Relaxed structures from a DFT study of octafluorocyclobutane adsorbed on hydroxylated monoclinic HfO2(-111), with 2.3 terminal OH, 2.3 bridging OH and 2.3 H2O per nm²

They can include metastable forms and reference structures, such as a clean host or a free molecule. Learned potentials proposed many of the starting structures, and made any amorphous part.

A slab (C4F8H24Hf36O84), relaxed in r2SCAN+rVV10 with the first 54 atoms held:
156
Lattice="11.8704 0 0 -4.9449 11.0328 0 0 0 32" pbc="T T F"
H 5.781 0.335 5.001
H 0.175 4.016 5.002
H 6.436 7.677 5
H 2.74 1.61 5.149
H 3.403 8.965 5.148
O 3.085 2.509 5.249
H 2.27 3.106 5.204
H 9.008 5.277 5.155
O -2.521 6.178 5.25
H 8.532 6.772 5.204
O 3.746 9.864 5.249
H 2.93 10.46 5.204
O 6.57 0.337 5.549
O 7.226 7.679 5.548
O 0.965 4.016 5.55
H 7.351 2.435 5.778
H 1.745 6.111 5.779
H -3.86 9.795 5.774
O 7.866 3.129 6.224
O 2.26 6.805 6.224
O -3.345 10.486 6.223
O 10.631 0.476 6.784
O 5.026 4.154 6.785
O -0.58 7.831 6.784
O 4.208 0.469 6.934
O -1.397 4.146 6.936
O 4.867 7.824 6.936
Hf 9.511 2.274 7.338
Hf 3.906 5.952 7.338
Hf -1.699 9.63 7.337
Hf 3.778 2.548 7.42
Hf -1.828 6.225 7.42
Hf 4.438 9.903 7.42
O 8.237 0.675 7.487
O 2.632 4.353 7.487
O -2.974 8.031 7.483
Hf 6.253 0.118 7.598
O 1.75 1.951 7.561
Hf 0.649 3.796 7.598
O 8.016 5.628 7.565
Hf 6.913 7.473 7.598
O 2.41 9.307 7.561
Hf 0.501 0.396 7.899
Hf 6.766 4.074 7.9
Hf 1.161 7.751 7.899
O 5.815 2.093 8.199
O 0.21 5.771 8.199
O 6.476 9.449 8.198
O -0.583 2.231 8.48
O 5.682 5.909 8.48
O 0.077 9.586 8.479
O 8.479 3.11 8.806
O 2.873 6.789 8.806
O -2.731 10.466 8.805
O 3.738 2.847 9.459
O -1.866 6.527 9.461
O 4.399 10.202 9.46
O 6.619 0.159 9.839
O 1.014 3.841 9.84
O 7.279 7.517 9.839
O 0.204 0.29 10.022
O 6.47 3.971 10.023
O 0.866 7.648 10.022
Hf 5.461 1.993 10.359
Hf -0.144 5.673 10.361
Hf 6.123 9.348 10.36
O 4.206 0.413 10.609
Hf -0.264 2.292 10.616
O -1.4 4.092 10.604
Hf 6 5.972 10.624
O 4.866 7.769 10.603
Hf 0.396 9.646 10.618
O 9.647 1.681 10.815
Hf 8.509 3.485 10.808
O 4.042 5.362 10.817
Hf 2.906 7.164 10.812
O -1.565 9.038 10.811
Hf -2.702 10.838 10.81
Hf 8.394 0.098 11.039
Hf 2.788 3.779 11.038
Hf -2.818 7.458 11.041
O 1.772 1.803 11.393
O 8.036 5.484 11.395
O 2.432 9.158 11.401
O 7.233 1.936 11.57
O 1.63 5.62 11.577
O -3.98 9.29 11.574
O 4.513 2.928 11.936
O -1.089 6.608 11.942
O 5.172 10.272 11.944
O -0.245 2.646 12.626
O 6.017 6.332 12.64
O 0.411 9.987 12.631
O 8.835 3.542 12.936
O -2.377 10.894 12.942
O 3.236 7.23 12.956
O 2.427 3.67 13.183
O -3.171 7.357 13.193
O 3.093 11.031 13.187
Hf 1.481 1.7 13.52
Hf 7.749 5.377 13.52
Hf 2.142 9.059 13.532
O 0.232 0.141 13.838
Hf 7.594 1.968 13.796
Hf 1.994 5.64 13.803
Hf -3.613 9.323 13.808
O 5.607 1.414 13.892
O 6.505 3.815 13.862
O 0.006 5.09 13.897
O 0.905 7.495 13.891
O 6.268 8.768 13.94
Hf 4.469 3.222 13.968
Hf -1.131 6.902 13.977
Hf 5.13 10.585 13.975
Hf -1.271 3.503 14.091
Hf 4.993 7.175 14.125
Hf -0.61 10.857 14.095
O 9.635 1.625 14.474
O 4.037 5.282 14.458
O -1.567 8.973 14.485
O 3.221 1.624 14.634
O 9.491 5.3 14.629
O 3.879 8.995 14.661
O 0.381 2.648 15.195
O 6.681 6.311 15.19
O 1.052 10.044 15.189
H 0.898 3.353 15.628
H 7.191 7.001 15.646
H 1.563 10.763 15.605
O 7.263 1.682 15.842
O 1.66 5.327 15.842
O -3.922 9.132 15.862
O 5.848 10.688 16.146
H 11.144 0.557 16.189
H 5.961 2.635 16.199
O 5.161 3.248 16.156
H 5.529 4.139 16.243
H 0.344 6.264 16.2
O -0.464 6.867 16.165
H 6.658 10.089 16.2
H -0.116 7.757 16.309
H 8.056 1.669 16.385
H 2.447 5.322 16.395
H -3.122 9.134 16.395
F 4.382 6.948 16.739
F 2.056 8.155 17.096
F 3.161 9.997 17.569
C 4.318 7.811 17.779
C 3.032 8.707 17.834
F 5.456 8.485 17.88
F 3.279 5.97 18.937
C 3.887 7.15 19.136
C 2.854 8.312 19.344
F 1.629 7.955 19.718
F 4.84 7.029 20.055
F 3.336 9.256 20.163

A slab (C4F8H24Hf36O84), relaxed in r2SCAN+rVV10 with the first 54 atoms held:
156
Lattice="11.8704 0 0 -4.9449 11.0328 0 0 0 32" pbc="T T F"
H 5.781 0.335 5.001
H 0.175 4.016 5.002
H 6.436 7.677 5
H 2.74 1.61 5.149
H 3.403 8.965 5.148
O 3.085 2.509 5.249
H 2.27 3.106 5.204
H 9.008 5.277 5.155
O -2.521 6.178 5.25
H 8.532 6.772 5.204
O 3.746 9.864 5.249
H 2.93 10.46 5.204
O 6.57 0.337 5.549
O 7.226 7.679 5.548
O 0.965 4.016 5.55
H 7.351 2.435 5.778
H 1.745 6.111 5.779
H -3.86 9.795 5.774
O 7.866 3.129 6.224
O 2.26 6.805 6.224
O -3.345 10.486 6.223
O 10.631 0.476 6.784
O 5.026 4.154 6.785
O -0.58 7.831 6.784
O 4.208 0.469 6.934
O -1.397 4.146 6.936
O 4.867 7.824 6.936
Hf 9.511 2.274 7.338
Hf 3.906 5.952 7.338
Hf -1.699 9.63 7.337
Hf 3.778 2.548 7.42
Hf -1.828 6.225 7.42
Hf 4.438 9.903 7.42
O 8.237 0.675 7.487
O 2.632 4.353 7.487
O -2.974 8.031 7.483
Hf 6.253 0.118 7.598
O 1.75 1.951 7.561
Hf 0.649 3.796 7.598
O 8.016 5.628 7.565
Hf 6.913 7.473 7.598
O 2.41 9.307 7.561
Hf 0.501 0.396 7.899
Hf 6.766 4.074 7.9
Hf 1.161 7.751 7.899
O 5.815 2.093 8.199
O 0.21 5.771 8.199
O 6.476 9.449 8.198
O -0.583 2.231 8.48
O 5.682 5.909 8.48
O 0.077 9.586 8.479
O 8.479 3.11 8.806
O 2.873 6.789 8.806
O -2.731 10.466 8.805
O 3.738 2.845 9.459
O -1.867 6.525 9.461
O 4.398 10.2 9.459
O 6.618 0.159 9.839
O 1.013 3.84 9.84
O 7.279 7.516 9.84
O 0.204 0.29 10.021
O 6.47 3.971 10.022
O 0.866 7.647 10.022
Hf 5.462 1.993 10.36
Hf -0.144 5.673 10.361
Hf 6.123 9.348 10.359
O 4.207 0.413 10.61
Hf -0.264 2.291 10.617
O -1.399 4.093 10.608
Hf 6 5.971 10.625
O 4.866 7.768 10.605
Hf 0.395 9.646 10.618
O 9.646 1.683 10.812
Hf 8.509 3.486 10.809
O 4.041 5.361 10.816
Hf 2.906 7.163 10.812
O -1.565 9.038 10.81
Hf -2.701 10.838 10.811
Hf 8.393 0.101 11.037
Hf 2.788 3.777 11.037
Hf -2.818 7.457 11.042
O 1.771 1.802 11.395
O 8.035 5.484 11.399
O 2.431 9.158 11.399
O 7.232 1.938 11.569
O 1.629 5.617 11.576
O -3.979 9.29 11.575
O 4.515 2.927 11.937
O -1.087 6.612 11.944
O 5.175 10.279 11.939
O -0.249 2.639 12.628
O 6.014 6.326 12.641
O 0.409 9.985 12.633
O 8.833 3.541 12.941
O -2.375 10.892 12.944
O 3.232 7.224 12.952
O 8.036 0.002 13.182
O 2.43 3.669 13.18
O -3.171 7.354 13.193
Hf 1.48 1.7 13.525
Hf 7.746 5.377 13.526
Hf 2.141 9.057 13.527
Hf 7.594 1.966 13.8
Hf 1.991 5.635 13.797
Hf -3.613 9.319 13.808
O 0.238 0.139 13.855
O 5.607 1.411 13.897
O 6.502 3.815 13.863
O 0 5.09 13.891
O 0.908 7.489 13.901
O 6.271 8.765 13.923
Hf 4.469 3.222 13.97
Hf -1.131 6.899 13.978
Hf 5.133 10.586 13.969
Hf -1.271 3.499 14.094
Hf 4.992 7.179 14.121
Hf -0.611 10.855 14.099
O 9.636 1.621 14.481
O 4.031 5.287 14.47
O -1.569 8.97 14.489
O 3.222 1.623 14.636
O 9.489 5.301 14.635
O 3.884 9.002 14.632
O 0.387 2.659 15.191
O 6.663 6.314 15.197
O 1.05 10.027 15.195
H 0.901 3.38 15.607
H 1.563 10.736 15.625
H 7.173 7.004 15.656
O 7.263 1.693 15.847
O 1.663 5.255 15.832
O -3.935 9.095 15.859
O 5.828 10.613 16.145
H 5.958 2.639 16.203
O 5.158 3.251 16.157
H 5.524 4.143 16.25
H 0.339 6.25 16.22
O -0.449 6.869 16.175
H 6.647 10.019 16.19
H 11.109 0.482 16.25
H 2.472 5.176 16.346
H -0.076 7.752 16.301
H 8.055 1.684 16.392
H -3.144 9.102 16.405
F 4.384 7.191 16.847
F 2.343 8.027 16.866
C 3.44 7.803 17.591
F 3.423 10.239 17.96
C 3.887 9.073 18.395
F 5.213 9.11 18.564
C 3.091 7.089 18.943
F 1.914 6.469 18.982
F 4.066 6.258 19.334
C 3.175 8.479 19.666
F 1.96 9.012 19.851
F 3.871 8.512 20.799

A slab (C4F8H24Hf36O84), relaxed in r2SCAN+rVV10 with the first 54 atoms held:
156
Lattice="11.8704 0 0 -4.9449 11.0328 0 0 0 32" pbc="T T F"
H 5.781 0.335 5.001
H 0.175 4.016 5.002
H 6.436 7.677 5
H 2.74 1.61 5.149
H 3.403 8.965 5.148
O 3.085 2.509 5.249
H 2.27 3.106 5.204
H 9.008 5.277 5.155
O -2.521 6.178 5.25
H 8.532 6.772 5.204
O 3.746 9.864 5.249
H 2.93 10.46 5.204
O 6.57 0.337 5.549
O 7.226 7.679 5.548
O 0.965 4.016 5.55
H 7.351 2.435 5.778
H 1.745 6.111 5.779
H -3.86 9.795 5.774
O 7.866 3.129 6.224
O 2.26 6.805 6.224
O -3.345 10.486 6.223
O 10.631 0.476 6.784
O 5.026 4.154 6.785
O -0.58 7.831 6.784
O 4.208 0.469 6.934
O -1.397 4.146 6.936
O 4.867 7.824 6.936
Hf 9.511 2.274 7.338
Hf 3.906 5.952 7.338
Hf -1.699 9.63 7.337
Hf 3.778 2.548 7.42
Hf -1.828 6.225 7.42
Hf 4.438 9.903 7.42
O 8.237 0.675 7.487
O 2.632 4.353 7.487
O -2.974 8.031 7.483
Hf 6.253 0.118 7.598
O 1.75 1.951 7.561
Hf 0.649 3.796 7.598
O 8.016 5.628 7.565
Hf 6.913 7.473 7.598
O 2.41 9.307 7.561
Hf 0.501 0.396 7.899
Hf 6.766 4.074 7.9
Hf 1.161 7.751 7.899
O 5.815 2.093 8.199
O 0.21 5.771 8.199
O 6.476 9.449 8.198
O -0.583 2.231 8.48
O 5.682 5.909 8.48
O 0.077 9.586 8.479
O 8.479 3.11 8.806
O 2.873 6.789 8.806
O -2.731 10.466 8.805
O 3.738 2.848 9.461
O -1.866 6.526 9.46
O 4.398 10.204 9.46
O 6.619 0.161 9.839
O 1.014 3.839 9.84
O 7.279 7.517 9.838
O 0.205 0.294 10.022
O 6.47 3.97 10.022
O 0.865 7.647 10.022
Hf 5.462 1.994 10.361
Hf -0.143 5.671 10.36
Hf 6.122 9.35 10.36
O 4.206 0.414 10.607
Hf -0.265 2.294 10.623
O -1.399 4.091 10.605
Hf 6 5.97 10.616
O 4.865 7.769 10.603
Hf 0.396 9.648 10.618
O 9.648 1.683 10.817
Hf 8.511 3.484 10.811
O 4.041 5.361 10.815
Hf 2.904 7.163 10.81
O -1.563 9.039 10.813
Hf -2.701 10.841 10.81
Hf 8.392 0.1 11.04
Hf 2.789 3.779 11.042
Hf -2.817 7.459 11.037
O 1.771 1.805 11.398
O 8.038 5.482 11.395
O 2.431 9.159 11.398
O 7.233 1.937 11.573
O 1.627 5.615 11.576
O -3.978 9.296 11.57
O 4.515 2.925 11.943
O -1.088 6.604 11.941
O 5.172 10.279 11.94
O -0.246 2.652 12.638
O 6.018 6.326 12.626
O 0.411 9.995 12.633
O 8.838 3.541 12.947
O 3.228 7.221 12.943
O -2.372 10.895 12.943
O 2.436 3.677 13.193
O -3.173 7.364 13.18
O 3.089 11.028 13.189
Hf 1.484 1.7 13.525
Hf 7.745 5.382 13.517
Hf 2.142 9.056 13.528
Hf 7.601 1.966 13.803
Hf 1.995 5.645 13.805
Hf -3.614 9.323 13.803
O 0.238 0.139 13.86
O 5.612 1.414 13.911
O 6.505 3.819 13.863
O 0.011 5.088 13.928
O 0.899 7.496 13.874
O 6.271 8.769 13.908
Hf 4.476 3.225 13.978
Hf -1.13 6.908 13.969
Hf 5.131 10.581 13.973
Hf -1.272 3.503 14.114
Hf 4.995 7.181 14.095
Hf -0.608 10.857 14.101
O 9.644 1.609 14.463
O 4.038 5.3 14.48
O -1.57 8.975 14.492
O 3.226 1.624 14.638
O -2.381 5.324 14.602
O 3.884 8.98 14.637
O 0.403 2.637 15.197
O 6.651 6.335 15.193
O 1.052 10.016 15.2
H 0.918 3.33 15.646
H 7.164 7.041 15.625
H 1.567 10.719 15.632
O 7.283 1.719 15.852
O 1.682 5.421 15.858
O -3.942 9.061 15.852
H 11.129 0.474 16.24
H 5.977 2.648 16.206
O 5.168 3.251 16.162
H 0.383 6.301 16.192
O -0.462 6.866 16.174
H 6.627 10.005 16.201
O 5.823 10.613 16.158
H 5.523 4.146 16.264
H -0.159 7.771 16.33
H 8.074 1.705 16.399
H 2.473 5.431 16.404
H -3.148 9.061 16.393
F 9.843 3.537 16.712
F 8.631 5.923 17.34
C -1.643 4.099 17.89
F -0.336 4.296 17.892
C 9.308 5.308 18.296
F 7.361 3.917 18.577
F 9.249 2.022 18.776
F -1.88 6.19 19.039
C 9.624 3.267 19.075
C 8.476 4.328 19.201
F -1.441 3.265 20.143
F 8.19 4.749 20.429

A slab (C4F8H24Hf36O84), relaxed in r2SCAN+rVV10 with the first 54 atoms held:
156
Lattice="11.8704 0 0 -4.9449 11.0328 0 0 0 32" pbc="T T F"
H 5.781 0.335 5.001
H 0.175 4.016 5.002
H 6.436 7.677 5
H 2.74 1.61 5.149
H 3.403 8.965 5.148
O 3.085 2.509 5.249
H 2.27 3.106 5.204
H 9.008 5.277 5.155
O -2.521 6.178 5.25
H 8.532 6.772 5.204
O 3.746 9.864 5.249
H 2.93 10.46 5.204
O 6.57 0.337 5.549
O 7.226 7.679 5.548
O 0.965 4.016 5.55
H 7.351 2.435 5.778
H 1.745 6.111 5.779
H -3.86 9.795 5.774
O 7.866 3.129 6.224
O 2.26 6.805 6.224
O -3.345 10.486 6.223
O 10.631 0.476 6.784
O 5.026 4.154 6.785
O -0.58 7.831 6.784
O 4.208 0.469 6.934
O -1.397 4.146 6.936
O 4.867 7.824 6.936
Hf 9.511 2.274 7.338
Hf 3.906 5.952 7.338
Hf -1.699 9.63 7.337
Hf 3.778 2.548 7.42
Hf -1.828 6.225 7.42
Hf 4.438 9.903 7.42
O 8.237 0.675 7.487
O 2.632 4.353 7.487
O -2.974 8.031 7.483
Hf 6.253 0.118 7.598
O 1.75 1.951 7.561
Hf 0.649 3.796 7.598
O 8.016 5.628 7.565
Hf 6.913 7.473 7.598
O 2.41 9.307 7.561
Hf 0.501 0.396 7.899
Hf 6.766 4.074 7.9
Hf 1.161 7.751 7.899
O 5.815 2.093 8.199
O 0.21 5.771 8.199
O 6.476 9.449 8.198
O -0.583 2.231 8.48
O 5.682 5.909 8.48
O 0.077 9.586 8.479
O 8.479 3.11 8.806
O 2.873 6.789 8.806
O -2.731 10.466 8.805
O 3.738 2.847 9.462
O -1.867 6.524 9.46
O 4.398 10.201 9.46
O 6.619 0.161 9.84
O 1.014 3.839 9.839
O 7.279 7.515 9.839
O 0.206 0.293 10.021
O 6.471 3.97 10.022
O 0.865 7.647 10.022
Hf 5.461 1.995 10.363
Hf -0.142 5.671 10.361
Hf 6.12 9.349 10.361
O 4.206 0.414 10.607
Hf -0.264 2.293 10.618
O -1.399 4.092 10.607
Hf 6.001 5.969 10.62
O 4.867 7.769 10.612
Hf 0.397 9.646 10.618
O 9.646 1.684 10.813
Hf 8.51 3.485 10.811
O 4.04 5.361 10.81
Hf 2.904 7.161 10.811
O -1.564 9.038 10.813
Hf -2.7 10.841 10.808
Hf 8.393 0.101 11.041
Hf 2.789 3.78 11.043
Hf -2.816 7.454 11.039
O 1.771 1.806 11.399
O 8.036 5.481 11.401
O 2.433 9.158 11.399
O 7.232 1.938 11.576
O 1.627 5.614 11.575
O -3.978 9.292 11.57
O 4.518 2.933 11.944
O -1.091 6.602 11.943
O 5.175 10.287 11.94
O -0.249 2.645 12.631
O 6.012 6.306 12.634
O 0.413 9.994 12.629
O 8.83 3.541 12.945
O 3.228 7.215 12.946
O -2.379 10.895 12.937
O 2.435 3.678 13.196
O -3.173 7.353 13.188
O 3.094 11.03 13.189
Hf 1.48 1.699 13.525
Hf 7.745 5.377 13.531
Hf 2.14 9.055 13.527
Hf 7.594 1.964 13.807
Hf 1.992 5.644 13.811
Hf -3.614 9.323 13.791
O 0.236 0.14 13.87
O 5.607 1.411 13.892
O 6.507 3.818 13.908
O 0.007 5.09 13.915
O 0.897 7.495 13.866
O 6.265 8.77 13.89
Hf 4.473 3.223 13.984
Hf -1.134 6.902 13.977
Hf 5.129 10.578 13.975
Hf -1.273 3.501 14.099
Hf 4.993 7.177 14.1
Hf -0.612 10.855 14.094
O 9.637 1.623 14.487
O 4.04 5.297 14.497
O -1.573 8.976 14.477
O 3.219 1.617 14.627
O 9.49 5.302 14.636
O 3.882 8.978 14.637
O 0.385 2.653 15.2
O 6.681 6.383 15.194
O 1.046 10.014 15.195
H 7.187 7.144 15.542
H 0.901 3.352 15.639
H 1.561 10.723 15.624
O 7.254 1.64 15.845
O -3.948 9.035 15.832
O 1.669 5.402 15.859
H 5.932 2.533 16.194
O 5.106 3.115 16.164
H 0.362 6.327 16.204
O -0.45 6.927 16.161
H 6.618 9.972 16.198
O 5.816 10.582 16.16
H 11.123 0.44 16.271
H -0.101 7.824 16.266
H 8.036 1.651 16.403
H 5.413 3.998 16.405
H 2.462 5.408 16.403
H -3.16 9.007 16.381
F 7.6 4.505 17.246
F 8.565 6.454 17.556
F 6.093 7.532 17.773
F 5.208 5.53 17.891
C 7.635 5.607 18
C 6.246 6.305 18.259
C 7.764 5.326 19.542
F 7.528 4.042 19.841
C 6.514 6.236 19.806
F 8.9 5.729 20.107
F 6.852 7.43 20.308
F 5.543 5.688 20.535
